Relaxed structures from a DFT study of SiMe3(NMe2) adsorbed on amorphous HfO2 with 6.7 F per nm²

They can include metastable forms and reference structures, such as a clean host or a free molecule. Learned potentials proposed many of the starting structures, and made any amorphous part.

A slab (C5F8H21Hf28NO55Si), relaxed in r2SCAN+rVV10 with the first 49 atoms held:
119
Lattice="11.0452 0 0 -0.3012 10.8186 0 0 0 34" pbc="T T F"
H 3.936 6.808 5
O 4.146 7.473 5.655
H 0.503 1.544 6.021
H 2.618 3.776 6.006
O 1.034 0.885 6.479
O 1.971 3.436 6.627
H 6.892 8.544 6.691
O 1.544 9.102 6.869
O 9.528 8.735 7.066
Hf 3.057 7.979 7.209
H 4.377 10.627 7.22
O 2.018 6.307 7.3
O 4.565 9.685 7.311
O 6.901 8.257 7.61
Hf -0.088 9.996 7.559
O 10.165 4.413 7.75
Hf 2.333 1.742 7.914
O 4.261 1.958 7.916
Hf 1.026 4.792 7.981
H 6.879 6.044 7.958
O 9.872 0.572 8.287
O 6.962 5.309 8.578
O 7.571 2.533 8.751
Hf 8.725 8.243 8.782
O 1.72 0.124 8.932
Hf 5.617 9.168 9.042
O 1.548 3.061 9.13
Hf 8.717 4.309 9.109
O 3.958 7.954 9.117
Hf 5.618 2.347 9.356
O 9.403 6.454 9.389
O 10.53 9.066 9.431
O 5.564 0.263 9.567
Hf 8.797 1.012 9.78
O 7.66 9.826 9.836
O 0.983 5.385 9.872
O 5.046 4.194 9.951
O 6.887 7.56 9.973
O 9.74 2.813 10.215
Hf 6.206 5.764 10.69
O 1.466 8.172 10.661
Hf 0.733 10.249 10.7
Hf -0.152 6.857 10.828
Hf 0.517 3.438 10.92
O 7.726 4.499 10.956
O 4.279 2.079 11.061
O 6.846 1.814 11.203
Hf 3.387 7.977 11.179
O 5.192 9.052 11.168
O 9.946 0.183 11.257
O 0.978 1.494 11.351
O 4.18 6.145 11.361
O 10.291 5.043 11.603
O 2.759 10.175 11.576
Hf 5.199 0.323 11.655
Hf 4.034 3.958 11.809
O 9.396 8.115 11.813
Hf 7.372 8.729 11.775
O 2.049 4.109 12.186
O 6.848 6.841 12.392
Hf 7.383 3.187 12.606
O 6.691 10.461 12.617
O 5.773 4.405 12.655
O 0.402 9.884 12.724
O 0.4 6.847 12.931
Hf 10.719 1.053 12.978
O -0.045 3.14 13.222
O 2.971 8.084 13.242
O 8.793 1.79 13.327
O 4.389 0.176 13.513
O 3.789 2.755 13.544
Hf 10.301 5.122 13.586
Hf 2.213 10.102 13.73
O 8.317 4.714 13.756
Hf 10.105 8.59 13.753
O 7.879 8.612 13.929
O 1.51 1.172 14.028
O 6.419 1.971 14.053
Hf 1.908 3.294 14.115
Hf 7.487 6.582 14.24
Hf 7.806 0.328 14.32
O 9.508 10.494 14.318
O 3.302 5.18 14.403
Hf 1.897 6.853 14.404
O 9.488 6.791 14.629
O 0.84 5.006 14.846
F 5.488 7.132 14.805
Hf 4.604 1.595 14.916
O 0.937 8.599 14.865
F 6.152 0.089 15.614
H 9.458 2.967 15.586
F 3.015 10.807 15.626
H 10.615 1.625 15.814
F 5.128 3.528 15.836
Hf 4.622 5.52 15.798
F 2.824 2.602 15.868
F 6.767 5.511 15.905
F 3.154 7.068 16.069
C 9.785 2.172 16.262
H 7.949 8.87 16.302
H 7.238 2.84 16.381
N 8.642 1.263 16.516
H -0.08 10.146 16.475
C 7.572 2.105 17.112
H 10.142 2.637 17.189
C 7.801 9.246 17.318
H 6.728 1.488 17.416
H 6.733 9.427 17.453
C 10.652 10.403 17.487
F 4.265 5.348 17.659
Si 8.839 10.757 17.667
H 0.522 0.424 17.821
H 7.938 2.643 17.992
H 8.104 8.451 18.005
H -0.144 9.55 18.125
C 8.823 0.504 19.419
H 7.766 0.648 19.644
H 9.349 1.433 19.654
H 8.904 10.558 20.1

A slab (C5F8H21Hf28NO55Si), relaxed in r2SCAN+rVV10 with the first 49 atoms held:
119
Lattice="11.0452 0 0 -0.3012 10.8186 0 0 0 34" pbc="T T F"
H 3.936 6.808 5
O 4.146 7.473 5.655
H 0.503 1.544 6.021
H 2.618 3.776 6.006
O 1.034 0.885 6.479
O 1.971 3.436 6.627
H 6.892 8.544 6.691
O 1.544 9.102 6.869
O 9.528 8.735 7.066
Hf 3.057 7.979 7.209
H 4.377 10.627 7.22
O 2.018 6.307 7.3
O 4.565 9.685 7.311
O 6.901 8.257 7.61
Hf -0.088 9.996 7.559
O 10.165 4.413 7.75
Hf 2.333 1.742 7.914
O 4.261 1.958 7.916
Hf 1.026 4.792 7.981
H 6.879 6.044 7.958
O 9.872 0.572 8.287
O 6.962 5.309 8.578
O 7.571 2.533 8.751
Hf 8.725 8.243 8.782
O 1.72 0.124 8.932
Hf 5.617 9.168 9.042
O 1.548 3.061 9.13
Hf 8.717 4.309 9.109
O 3.958 7.954 9.117
Hf 5.618 2.347 9.356
O 9.403 6.454 9.389
O 10.53 9.066 9.431
O 5.564 0.263 9.567
Hf 8.797 1.012 9.78
O 7.66 9.826 9.836
O 0.983 5.385 9.872
O 5.046 4.194 9.951
O 6.887 7.56 9.973
O 9.74 2.813 10.215
Hf 6.206 5.764 10.69
O 1.466 8.172 10.661
Hf 0.733 10.249 10.7
Hf -0.152 6.857 10.828
Hf 0.517 3.438 10.92
O 7.726 4.499 10.956
O 4.279 2.079 11.061
O 6.846 1.814 11.203
Hf 3.387 7.977 11.179
O 5.192 9.052 11.168
O 9.947 0.187 11.256
O 0.98 1.494 11.351
O 4.179 6.145 11.361
O 10.29 5.043 11.603
O 2.76 10.175 11.578
Hf 5.199 0.323 11.657
Hf 4.033 3.959 11.807
O 9.395 8.115 11.815
Hf 7.372 8.725 11.775
O 2.048 4.11 12.185
O 6.848 6.837 12.389
Hf 7.381 3.189 12.604
O 6.695 10.461 12.613
O 5.771 4.406 12.657
O 0.403 9.88 12.724
O 0.4 6.846 12.932
Hf 10.722 1.053 12.977
O -0.044 3.14 13.223
O 2.966 8.083 13.244
O 8.796 1.803 13.342
O 4.393 0.166 13.518
O 3.787 2.753 13.54
Hf 10.298 5.121 13.586
Hf 2.211 10.102 13.732
O 8.315 4.71 13.761
Hf 10.101 8.588 13.757
O 7.867 8.603 13.933
O 1.514 1.171 14.025
O 6.409 1.963 14.035
Hf 1.908 3.296 14.115
Hf 7.484 6.581 14.239
Hf 7.803 0.334 14.313
O 9.495 10.488 14.287
O 3.297 5.175 14.403
Hf 1.891 6.855 14.408
O 9.486 6.785 14.623
O 0.836 5.006 14.847
F 5.479 7.124 14.795
Hf 4.602 1.596 14.911
O 0.929 8.599 14.875
H 10.126 2.329 15.502
F 6.172 0.111 15.636
F 3.019 10.81 15.631
F 5.147 3.526 15.827
Hf 4.62 5.514 15.794
F 2.831 2.607 15.867
F 6.768 5.532 15.92
H 7.922 3.176 16.016
F 3.155 7.063 16.071
H 10.707 0.812 16.216
C 10.052 1.667 16.371
H 7.883 8.873 16.415
N 8.638 1.243 16.527
C 7.86 2.466 16.843
H 9.61 9.111 16.767
H 6.814 2.223 17.007
H 10.394 2.231 17.245
C 8.601 9.167 17.185
H 8.243 2.958 17.747
F 4.266 5.336 17.656
Si 8.52 0.034 17.883
H 5.738 10.617 17.947
H 8.539 8.426 17.988
C 6.827 0.059 18.652
H 10.807 0.337 18.855
H 6.59 1.023 19.106
C 9.777 0.463 19.194
H 6.513 10.135 19.454
H 9.664 1.485 19.562
H 9.327 10.615 20.047

A slab (C5F8H21Hf28NO55Si), relaxed in r2SCAN+rVV10 with the first 49 atoms held:
119
Lattice="11.0452 0 0 -0.3012 10.8186 0 0 0 34" pbc="T T F"
H 3.936 6.808 5
O 4.146 7.473 5.655
H 0.503 1.544 6.021
H 2.618 3.776 6.006
O 1.034 0.885 6.479
O 1.971 3.436 6.627
H 6.892 8.544 6.691
O 1.544 9.102 6.869
O 9.528 8.735 7.066
Hf 3.057 7.979 7.209
H 4.377 10.627 7.22
O 2.018 6.307 7.3
O 4.565 9.685 7.311
O 6.901 8.257 7.61
Hf -0.088 9.996 7.559
O 10.165 4.413 7.75
Hf 2.333 1.742 7.914
O 4.261 1.958 7.916
Hf 1.026 4.792 7.981
H 6.879 6.044 7.958
O 9.872 0.572 8.287
O 6.962 5.309 8.578
O 7.571 2.533 8.751
Hf 8.725 8.243 8.782
O 1.72 0.124 8.932
Hf 5.617 9.168 9.042
O 1.548 3.061 9.13
Hf 8.717 4.309 9.109
O 3.958 7.954 9.117
Hf 5.618 2.347 9.356
O 9.403 6.454 9.389
O 10.53 9.066 9.431
O 5.564 0.263 9.567
Hf 8.797 1.012 9.78
O 7.66 9.826 9.836
O 0.983 5.385 9.872
O 5.046 4.194 9.951
O 6.887 7.56 9.973
O 9.74 2.813 10.215
Hf 6.206 5.764 10.69
O 1.466 8.172 10.661
Hf 0.733 10.249 10.7
Hf -0.152 6.857 10.828
Hf 0.517 3.438 10.92
O 7.726 4.499 10.956
O 4.279 2.079 11.061
O 6.846 1.814 11.203
Hf 3.387 7.977 11.179
O 5.192 9.052 11.168
O 9.949 0.186 11.254
O 0.981 1.494 11.349
O 4.18 6.145 11.361
O 10.29 5.043 11.603
O 2.761 10.175 11.577
Hf 5.199 0.323 11.656
Hf 4.034 3.959 11.808
O 9.394 8.117 11.82
Hf 7.373 8.726 11.775
O 2.049 4.11 12.185
O 6.851 6.838 12.389
Hf 7.381 3.188 12.604
O 6.695 10.46 12.612
O 5.772 4.407 12.657
O 0.404 9.88 12.724
O 0.401 6.847 12.933
Hf 10.722 1.054 12.975
O -0.043 3.14 13.22
O 2.967 8.083 13.243
O 8.795 1.8 13.338
O 4.392 0.167 13.516
O 3.789 2.753 13.541
Hf 10.298 5.121 13.586
Hf 2.211 10.101 13.731
O 8.315 4.708 13.763
Hf 10.103 8.589 13.762
O 7.865 8.607 13.943
O 1.514 1.172 14.025
O 6.411 1.962 14.037
Hf 1.908 3.295 14.114
Hf 7.483 6.58 14.238
Hf 7.804 0.329 14.312
O 9.498 10.491 14.284
O 3.297 5.174 14.403
Hf 1.893 6.853 14.407
O 9.485 6.784 14.621
O 0.836 5.005 14.846
F 5.476 7.119 14.791
Hf 4.604 1.595 14.911
O 0.933 8.6 14.875
H 10.033 2.409 15.477
F 6.17 0.102 15.629
F 3.019 10.81 15.629
F 5.149 3.525 15.828
Hf 4.62 5.511 15.795
F 2.832 2.607 15.867
F 6.768 5.532 15.921
H 7.795 3.12 16.084
F 3.155 7.061 16.071
H 10.727 0.93 16.172
C 10.023 1.742 16.345
H 8.292 8.825 16.4
N 8.643 1.226 16.534
H 9.972 9.268 16.772
C 7.799 2.391 16.896
H 6.776 2.075 17.081
H 10.35 2.322 17.213
C 8.96 9.199 17.181
F 4.264 5.333 17.656
H 8.173 2.888 17.8
Si 8.656 -0.001 17.877
H 5.917 10.296 17.862
H 8.979 8.451 17.978
C 6.653 10.617 18.598
H 10.864 0.573 18.901
H 6.593 0.713 19.073
C 9.819 0.582 19.215
H 6.707 9.852 19.377
H 9.579 1.588 19.569
H 9.427 10.729 20.072

A slab (C5F8H21Hf28NO55Si), relaxed in r2SCAN+rVV10 with the first 49 atoms held:
119
Lattice="11.0452 0 0 -0.3012 10.8186 0 0 0 34" pbc="T T F"
H 3.936 6.808 5
O 4.146 7.473 5.655
H 0.503 1.544 6.021
H 2.618 3.776 6.006
O 1.034 0.885 6.479
O 1.971 3.436 6.627
H 6.892 8.544 6.691
O 1.544 9.102 6.869
O 9.528 8.735 7.066
Hf 3.057 7.979 7.209
H 4.377 10.627 7.22
O 2.018 6.307 7.3
O 4.565 9.685 7.311
O 6.901 8.257 7.61
Hf -0.088 9.996 7.559
O 10.165 4.413 7.75
Hf 2.333 1.742 7.914
O 4.261 1.958 7.916
Hf 1.026 4.792 7.981
H 6.879 6.044 7.958
O 9.872 0.572 8.287
O 6.962 5.309 8.578
O 7.571 2.533 8.751
Hf 8.725 8.243 8.782
O 1.72 0.124 8.932
Hf 5.617 9.168 9.042
O 1.548 3.061 9.13
Hf 8.717 4.309 9.109
O 3.958 7.954 9.117
Hf 5.618 2.347 9.356
O 9.403 6.454 9.389
O 10.53 9.066 9.431
O 5.564 0.263 9.567
Hf 8.797 1.012 9.78
O 7.66 9.826 9.836
O 0.983 5.385 9.872
O 5.046 4.194 9.951
O 6.887 7.56 9.973
O 9.74 2.813 10.215
Hf 6.206 5.764 10.69
O 1.466 8.172 10.661
Hf 0.733 10.249 10.7
Hf -0.152 6.857 10.828
Hf 0.517 3.438 10.92
O 7.726 4.499 10.956
O 4.279 2.079 11.061
O 6.846 1.814 11.203
Hf 3.387 7.977 11.179
O 5.192 9.052 11.168
O 9.949 0.186 11.253
O 0.981 1.494 11.349
O 4.18 6.145 11.361
O 10.29 5.043 11.602
O 2.761 10.175 11.577
Hf 5.199 0.323 11.656
Hf 4.034 3.959 11.808
O 9.394 8.117 11.82
Hf 7.373 8.726 11.775
O 2.049 4.109 12.185
O 6.851 6.838 12.389
Hf 7.381 3.188 12.605
O 6.695 10.46 12.611
O 5.772 4.407 12.657
O 0.404 9.88 12.724
O 0.401 6.847 12.933
Hf 10.722 1.054 12.975
O -0.043 3.14 13.22
O 2.967 8.083 13.243
O 8.795 1.8 13.337
O 4.391 0.168 13.515
O 3.789 2.753 13.541
Hf 10.298 5.121 13.586
Hf 2.211 10.101 13.731
O 8.315 4.708 13.762
Hf 10.104 8.589 13.763
O 7.865 8.607 13.944
O 1.513 1.172 14.025
O 6.412 1.962 14.038
Hf 1.908 3.295 14.114
Hf 7.483 6.58 14.238
Hf 7.804 0.328 14.312
O 9.498 10.491 14.284
O 3.297 5.174 14.403
Hf 1.893 6.853 14.407
O 9.485 6.784 14.62
O 0.837 5.005 14.846
F 5.476 7.119 14.791
Hf 4.604 1.595 14.911
O 0.933 8.6 14.874
H 10.016 2.419 15.481
F 6.168 0.098 15.626
F 3.019 10.81 15.629
F 5.149 3.525 15.829
Hf 4.62 5.511 15.795
F 2.833 2.607 15.867
F 6.768 5.532 15.921
H 7.776 3.109 16.101
F 3.155 7.061 16.071
H 10.725 0.942 16.168
C 10.014 1.748 16.345
H 8.334 8.814 16.393
N 8.639 1.218 16.536
H 10.007 9.283 16.765
C 7.787 2.374 16.908
H 6.767 2.048 17.093
H 10.338 2.326 17.217
C 8.996 9.197 17.174
F 4.264 5.334 17.656
H 8.158 2.867 17.815
H 5.935 10.244 17.853
Si 8.366 10.804 17.873
H 9.028 8.447 17.969
C 6.665 10.576 18.59
H 10.865 0.585 18.904
H 6.59 0.665 19.066
C 9.819 0.579 19.216
H 6.73 9.811 19.368
H 9.566 1.58 19.575
H 9.434 10.721 20.07

A slab (C5F8H21Hf28NO55Si), relaxed in r2SCAN+rVV10 with the first 49 atoms held:
119
Lattice="11.0452 0 0 -0.3012 10.8186 0 0 0 34" pbc="T T F"
H 3.936 6.808 5
O 4.146 7.473 5.655
H 0.503 1.544 6.021
H 2.618 3.776 6.006
O 1.034 0.885 6.479
O 1.971 3.436 6.627
H 6.892 8.544 6.691
O 1.544 9.102 6.869
O 9.528 8.735 7.066
Hf 3.057 7.979 7.209
H 4.377 10.627 7.22
O 2.018 6.307 7.3
O 4.565 9.685 7.311
O 6.901 8.257 7.61
Hf -0.088 9.996 7.559
O 10.165 4.413 7.75
Hf 2.333 1.742 7.914
O 4.261 1.958 7.916
Hf 1.026 4.792 7.981
H 6.879 6.044 7.958
O 9.872 0.572 8.287
O 6.962 5.309 8.578
O 7.571 2.533 8.751
Hf 8.725 8.243 8.782
O 1.72 0.124 8.932
Hf 5.617 9.168 9.042
O 1.548 3.061 9.13
Hf 8.717 4.309 9.109
O 3.958 7.954 9.117
Hf 5.618 2.347 9.356
O 9.403 6.454 9.389
O 10.53 9.066 9.431
O 5.564 0.263 9.567
Hf 8.797 1.012 9.78
O 7.66 9.826 9.836
O 0.983 5.385 9.872
O 5.046 4.194 9.951
O 6.887 7.56 9.973
O 9.74 2.813 10.215
Hf 6.206 5.764 10.69
O 1.466 8.172 10.661
Hf 0.733 10.249 10.7
Hf -0.152 6.857 10.828
Hf 0.517 3.438 10.92
O 7.726 4.499 10.956
O 4.279 2.079 11.061
O 6.846 1.814 11.203
Hf 3.387 7.977 11.179
O 5.192 9.052 11.168
O 9.956 0.183 11.256
O 0.979 1.5 11.357
O 4.178 6.144 11.364
Hf 5.172 0.324 11.646
O 10.299 5.04 11.615
O 2.766 10.189 11.575
Hf 4.03 3.956 11.823
O 9.398 8.119 11.82
Hf 7.383 8.71 11.755
O 2.042 4.087 12.204
O 6.858 6.837 12.39
Hf 7.391 3.186 12.603
O 6.7 10.459 12.551
O 5.775 4.398 12.657
O 0.413 9.889 12.728
O 0.402 6.862 12.927
Hf 10.734 1.058 12.991
O 2.989 8.095 13.233
O 8.797 1.773 13.303
O -0.048 3.139 13.273
O 4.426 0.141 13.529
O 3.79 2.732 13.55
Hf 10.308 5.125 13.599
Hf 2.228 10.106 13.741
O 8.316 4.729 13.754
Hf 10.123 8.604 13.766
O 7.86 8.647 13.937
O 1.529 1.168 14.037
O 6.425 1.933 14.007
Hf 7.785 0.265 14.222
Hf 1.909 3.292 14.157
Hf 7.491 6.594 14.243
O 9.511 10.505 14.329
O 3.333 5.154 14.391
Hf 1.92 6.859 14.397
O 9.488 6.812 14.625
O 0.879 5.054 14.817
F 5.479 7.105 14.777
Hf 4.637 1.591 14.917
O 0.957 8.602 14.865
F 3.052 10.809 15.632
F 6.269 0.114 15.652
H 8.979 1.832 15.726
F 5.231 3.505 15.814
Hf 4.643 5.481 15.789
F 2.899 2.602 15.882
F 6.791 5.554 15.93
F 3.175 7.042 16.062
H 0.881 0.509 16.366
H 9.04 4.08 16.474
H 8.643 0.353 16.733
C 8.79 1.439 16.733
H 10.291 5.315 16.699
H 7.89 1.912 17.128
C 9.859 4.403 17.122
N 10.89 3.375 17.227
C 0.593 0.522 17.418
H 1.433 4.746 17.409
F 4.211 5.258 17.628
H -0.075 10.344 17.68
Si 10.338 1.801 17.751
H 1.502 0.695 17.999
H 1.774 3.14 18.049
C 1.001 3.901 17.954
H 9.423 4.677 18.097
H 0.732 4.261 18.959
C 9.857 1.795 19.559
H 9.434 0.829 19.849
H 9.111 2.561 19.784
H 10.724 1.975 20.198
